Relaxed structures: Fm-3m Pd(111) on Pmn21 WTe2(001)

7 cells of Pd(111) on 2 of WTe2(001), with [12-3] along [100]; the film is strained by −0.5% and −4.1% in the plane and +2.5% along its normal. The learned potential PET-MAD placed the film on the substrate, for up to three pairs of terminations. DFT then relaxed up to 6 Å on each side of the interface, with the rest of the substrate held and the rest of the film rigid, and the same atoms of each slab alone.

The interface (42 Pd, 16 Te and 8 W atoms), relaxed in r2SCAN+rVV10:
66
Lattice="-6.9933 0 0 -3.4966 -6.2794 0 0 0 38.4" pbc="T T F"
Te -8.733 -4.402 6.74
Te -5.237 -4.402 6.74
Te -6.99 -1.291 7.347
Te -3.493 -1.291 7.347
W -6.987 -3.774 8.715
W -3.49 -3.774 8.715
W -8.743 -6.007 8.927
W -5.247 -6.007 8.927
Te -5.249 -2.216 10.282
Te -1.752 -2.216 10.282
Te -6.993 -5.384 10.904
Te -3.497 -5.384 10.904
Te -6.994 -1.691 13.909
Te -3.457 -1.701 13.921
Te -5.224 -4.749 14.498
Te -8.719 -4.809 14.575
W -5.235 -2.262 15.878
W -1.725 -2.317 15.916
W -0.068 -0.054 16.083
W -3.375 -0.048 16.081
Te -6.918 -3.877 17.478
Te -3.507 -3.836 17.47
Te -5.226 -0.581 17.986
Te -1.728 -0.721 18.099
Pd -6.355 -4.205 20.085
Pd -3.831 -3.354 20.075
Pd -8.836 -5.135 20.176
Pd -8.335 -2.442 20.181
Pd -4.34 -5.988 20.332
Pd -5.848 -1.56 20.298
Pd -3.358 -0.64 20.261
Pd -3.384 -4.799 22.534
Pd -7.884 -3.898 22.485
Pd -5.375 -3.029 22.493
Pd -2.891 -2.124 22.521
Pd -5.906 -5.682 22.556
Pd -7.392 -1.222 22.579
Pd -4.889 -0.311 22.565
Pd -9.943 -6.262 24.85
Pd -7.442 -5.361 24.838
Pd -4.938 -4.465 24.834
Pd -2.44 -3.57 24.822
Pd -6.939 -2.685 24.825
Pd -4.449 -1.784 24.829
Pd -1.955 -0.882 24.841
Pd -4.491 -5.936 27.131
Pd -8.987 -5.039 27.131
Pd -6.49 -4.142 27.131
Pd -3.992 -3.245 27.131
Pd -1.494 -2.348 27.131
Pd -5.99 -1.451 27.131
Pd -3.492 -0.554 27.131
Pd -6.035 -5.607 29.407
Pd -3.537 -4.71 29.407
Pd -8.033 -3.813 29.407
Pd -5.535 -2.916 29.407
Pd -3.038 -2.019 29.407
Pd -7.533 -1.122 29.407
Pd -5.036 -0.225 29.407
Pd -10.071 -6.179 31.717
Pd -7.573 -5.282 31.717
Pd -5.076 -4.385 31.717
Pd -2.578 -3.487 31.717
Pd -7.074 -2.59 31.717
Pd -4.576 -1.693 31.717
Pd -2.079 -0.796 31.717

The slab of Pmn21 WTe2(001) alone (16 Te and 8 W atoms), relaxed in r2SCAN+rVV10:
24
Lattice="-6.9933 0 0 -3.4966 -6.2794 0 0 0 25.6" pbc="T T F"
Te -8.733 -4.402 7.136
Te -5.237 -4.402 7.136
Te -6.99 -1.291 7.743
Te -3.493 -1.291 7.743
W -6.987 -3.774 9.111
W -3.49 -3.774 9.111
W -8.743 -6.007 9.323
W -5.247 -6.007 9.323
Te -5.249 -2.216 10.678
Te -1.752 -2.216 10.678
Te -6.993 -5.384 11.3
Te -3.497 -5.384 11.3
Te -6.993 -1.922 14.355
Te -3.498 -1.922 14.356
Te -8.741 -5.012 14.975
Te -5.245 -5.012 14.976
W -5.247 -2.532 16.331
W -1.749 -2.531 16.329
W -6.985 -0.298 16.536
W -3.491 -0.298 16.535
Te -6.989 -4.098 17.899
Te -3.491 -4.098 17.901
Te -5.238 -0.909 18.506
Te -1.743 -0.908 18.504

The strained slab of Fm-3m Pd(111) alone (42 Pd atoms), relaxed in r2SCAN+rVV10:
42
Lattice="-6.9933 0 0 -3.4966 -6.2794 0 0 0 25.6" pbc="T T F"
Pd -4.298 -5.999 7.046
Pd -8.793 -5.101 7.046
Pd -6.296 -4.205 7.046
Pd -3.798 -3.307 7.046
Pd -8.294 -2.41 7.046
Pd -5.796 -1.513 7.046
Pd -3.299 -0.616 7.046
Pd -5.856 -5.663 9.352
Pd -3.358 -4.766 9.352
Pd -7.854 -3.869 9.352
Pd -5.356 -2.972 9.352
Pd -2.859 -2.075 9.352
Pd -7.354 -1.178 9.352
Pd -4.857 -0.281 9.352
Pd -9.91 -6.225 11.645
Pd -7.413 -5.328 11.645
Pd -4.915 -4.431 11.645
Pd -2.418 -3.534 11.645
Pd -6.913 -2.637 11.645
Pd -4.416 -1.74 11.645
Pd -1.918 -0.843 11.645
Pd -4.47 -5.891 13.938
Pd -8.966 -4.993 13.938
Pd -6.468 -4.096 13.938
Pd -3.97 -3.199 13.938
Pd -1.473 -2.302 13.938
Pd -5.968 -1.405 13.938
Pd -3.471 -0.508 13.938
Pd -6.013 -5.561 16.214
Pd -3.516 -4.664 16.214
Pd -8.011 -3.767 16.214
Pd -5.514 -2.87 16.214
Pd -3.016 -1.973 16.214
Pd -7.512 -1.076 16.214
Pd -5.014 -0.179 16.214
Pd -10.05 -6.133 18.524
Pd -7.552 -5.236 18.524
Pd -5.054 -4.338 18.524
Pd -2.557 -3.441 18.524
Pd -7.053 -2.544 18.524
Pd -4.555 -1.647 18.524
Pd -2.057 -0.75 18.524
